Relaxed structures: PtSbAs

Films of PtSbAs with (001) faces were cut to different thicknesses. Each has the bulk's composition, and bare surfaces. The in-plane lattice was held at the bulk's, and all atoms relaxed.

The (001) surface of PtSbAs (P213), 6.2 Å film, relaxed in r2SCAN:
12
Lattice="6.2609 0 0 0 6.2609 0 0 0 17.6253" pbc="T T F"
Sb 2.296 0.835 6.546
As 5.402 2.295 6.695
Pt 3.238 3.129 7.4
Pt 6.231 0.14 7.533
Sb 0.805 3.943 7.817
As 3.941 5.491 7.822
As 0.811 0.77 9.803
Sb 3.935 2.318 9.808
Pt 3.1 6.121 10.092
Pt 0.108 3.131 10.225
As 2.272 3.966 10.931
Sb 5.426 5.426 11.079

The (001) surface of PtSbAs (P213), 6.2 Å film, relaxed in PBEsol:
12
Lattice="6.2241 0 0 0 6.2241 0 0 0 17.6253" pbc="T T F"
Sb 2.273 0.841 6.567
As 5.372 2.28 6.706
Pt 3.221 3.12 7.398
Pt 6.186 0.144 7.548
Sb 0.808 3.932 7.834
As 3.924 5.452 7.823
As 0.812 0.772 9.803
Sb 3.92 2.293 9.791
Pt 3.074 6.08 10.078
Pt 0.109 3.104 10.227
As 2.26 3.944 10.919
Sb 5.385 5.383 11.058

The (001) surface of PtSbAs (P213), 9.3 Å film, relaxed in r2SCAN:
18
Lattice="6.2609 0 0 0 6.2609 0 0 0 20.7375" pbc="T T F"
Sb 1.95 0.851 6.497
As 5.069 2.251 6.681
Pt 2.912 3.155 7.377
Pt 5.922 0.113 7.597
Sb 0.485 3.889 7.898
As 3.602 5.523 7.871
Sb 3.925 2.336 9.631
As 0.801 0.78 9.665
Pt 3.055 6.204 10.302
Pt 0.076 3.074 10.435
As 2.33 3.911 11.072
Sb 5.466 5.467 11.107
Sb 2.646 0.759 12.84
As 5.79 2.392 12.867
Pt 3.47 3.243 13.14
Pt 0.219 0.025 13.36
As 4.322 5.382 14.056
Sb 1.181 3.982 14.24

The (001) surface of PtSbAs (P213), 9.3 Å film, relaxed in PBEsol:
18
Lattice="6.2241 0 0 0 6.2241 0 0 0 20.7375" pbc="T T F"
Sb 1.871 0.865 6.524
As 4.986 2.229 6.689
Pt 2.847 3.15 7.388
Pt 5.826 0.116 7.636
Sb 0.433 3.871 7.918
As 3.527 5.488 7.88
Sb 3.909 2.306 9.618
As 0.799 0.777 9.67
Pt 3.031 6.154 10.294
Pt 0.081 3.042 10.443
As 2.313 3.889 11.067
Sb 5.427 5.418 11.12
Sb 2.679 0.759 12.82
As 5.809 2.376 12.857
Pt 3.511 3.228 13.102
Pt 0.265 0.038 13.349
As 4.35 5.341 14.049
Sb 1.241 3.977 14.213

The (001) surface of PtSbAs (P213), 12.4 Å film, relaxed in r2SCAN:
24
Lattice="6.2609 0 0 0 6.2609 0 0 0 23.8497" pbc="T T F"
Sb 2.101 0.875 6.493
As 5.218 2.285 6.701
Pt 3.054 3.175 7.37
Pt 6.072 0.133 7.571
Sb 0.632 3.924 7.917
As 3.746 5.53 7.87
As 0.97 0.794 9.633
Sb 4.088 2.353 9.616
Pt 3.226 6.197 10.292
Pt 0.23 3.104 10.437
As 2.549 3.887 11.086
Sb 5.678 5.53 11.088
Sb 2.547 0.731 12.762
As 5.679 2.374 12.764
Pt 3.36 3.156 13.413
Pt 0.096 0.064 13.557
Sb 0.958 3.908 14.233
As 4.1 5.466 14.217
Sb 3.763 2.337 15.932
As 0.616 0.731 15.98
Pt 2.942 6.128 16.279
Pt 6.185 3.086 16.48
As 2.087 3.976 17.149
Sb 5.232 5.386 17.356

The (001) surface of PtSbAs (P213), 12.4 Å film, relaxed in PBEsol:
24
Lattice="6.2241 0 0 0 6.2241 0 0 0 23.8497" pbc="T T F"
Sb 2.049 0.892 6.528
As 5.164 2.268 6.731
Pt 3.015 3.172 7.391
Pt 6.002 0.138 7.62
As 3.699 5.499 7.887
Sb 0.611 3.913 7.952
As 0.998 0.808 9.644
Sb 4.099 2.325 9.615
Pt 3.225 6.151 10.297
Pt 0.26 3.083 10.463
As 2.558 3.865 11.093
Sb 5.665 5.5 11.096
Sb 2.553 0.724 12.754
As 5.67 2.359 12.757
Pt 3.372 3.141 13.387
Pt 0.112 0.073 13.552
Sb 0.987 3.899 14.234
As 4.11 5.416 14.205
Sb 3.723 2.311 15.897
As 0.587 0.725 15.963
Pt 2.89 6.086 16.23
Pt 6.127 3.052 16.459
As 2.052 3.956 17.119
Sb 5.161 5.332 17.322

The (001) surface of PtSbAs (P213), 15.6 Å film, relaxed in r2SCAN:
30
Lattice="6.2609 0 0 0 6.2609 0 0 0 26.9618" pbc="T T F"
Sb 1.903 0.861 6.489
As 5.02 2.26 6.696
Pt 2.858 3.16 7.367
Pt 5.872 0.111 7.564
Sb 0.438 3.907 7.898
As 3.552 5.513 7.867
As 0.772 0.779 9.624
Sb 3.895 2.34 9.607
Pt 3.032 6.191 10.288
Pt 0.037 3.091 10.414
As 2.351 3.885 11.082
Sb 5.486 5.511 11.1
Sb 2.373 0.739 12.744
As 5.503 2.362 12.742
Pt 3.189 3.178 13.406
Pt 6.202 0.047 13.556
Sb 0.757 3.869 14.217
As 3.889 5.493 14.22
As 0.78 0.754 15.88
Sb 3.906 2.38 15.862
Pt 3.094 6.221 16.548
Pt 0.098 3.06 16.673
As 2.359 3.909 17.338
Sb 5.496 5.47 17.355
Sb 2.692 0.776 19.064
As 5.84 2.382 19.095
Pt 3.52 3.242 19.398
Pt 0.272 0.03 19.594
As 4.372 5.39 20.266
Sb 1.227 3.992 20.473

The (001) surface of PtSbAs (P213), 15.6 Å film, relaxed in PBEsol:
30
Lattice="6.2241 0 0 0 6.2241 0 0 0 26.9618" pbc="T T F"
Sb 1.812 0.873 6.543
As 4.921 2.24 6.732
Pt 2.776 3.154 7.396
Pt 5.759 0.11 7.616
Sb 0.373 3.892 7.94
As 3.466 5.472 7.899
As 0.755 0.79 9.641
Sb 3.864 2.307 9.612
Pt 2.988 6.141 10.305
Pt 0.026 3.066 10.446
As 2.32 3.86 11.099
Sb 5.432 5.475 11.121
Sb 2.351 0.745 12.742
As 5.467 2.338 12.744
Pt 3.178 3.166 13.395
Pt 6.158 0.054 13.566
Sb 0.761 3.857 14.22
As 3.869 5.45 14.218
Sb 3.904 2.363 15.841
As 0.792 0.748 15.863
Pt 3.086 6.178 16.516
Pt 0.124 3.029 16.657
As 2.357 3.902 17.321
Sb 5.472 5.419 17.349
Sb 2.739 0.78 19.022
As 5.87 2.36 19.063
Pt 3.577 3.222 19.346
Pt 0.336 0.042 19.566
As 4.415 5.352 20.23
Sb 1.301 3.985 20.418
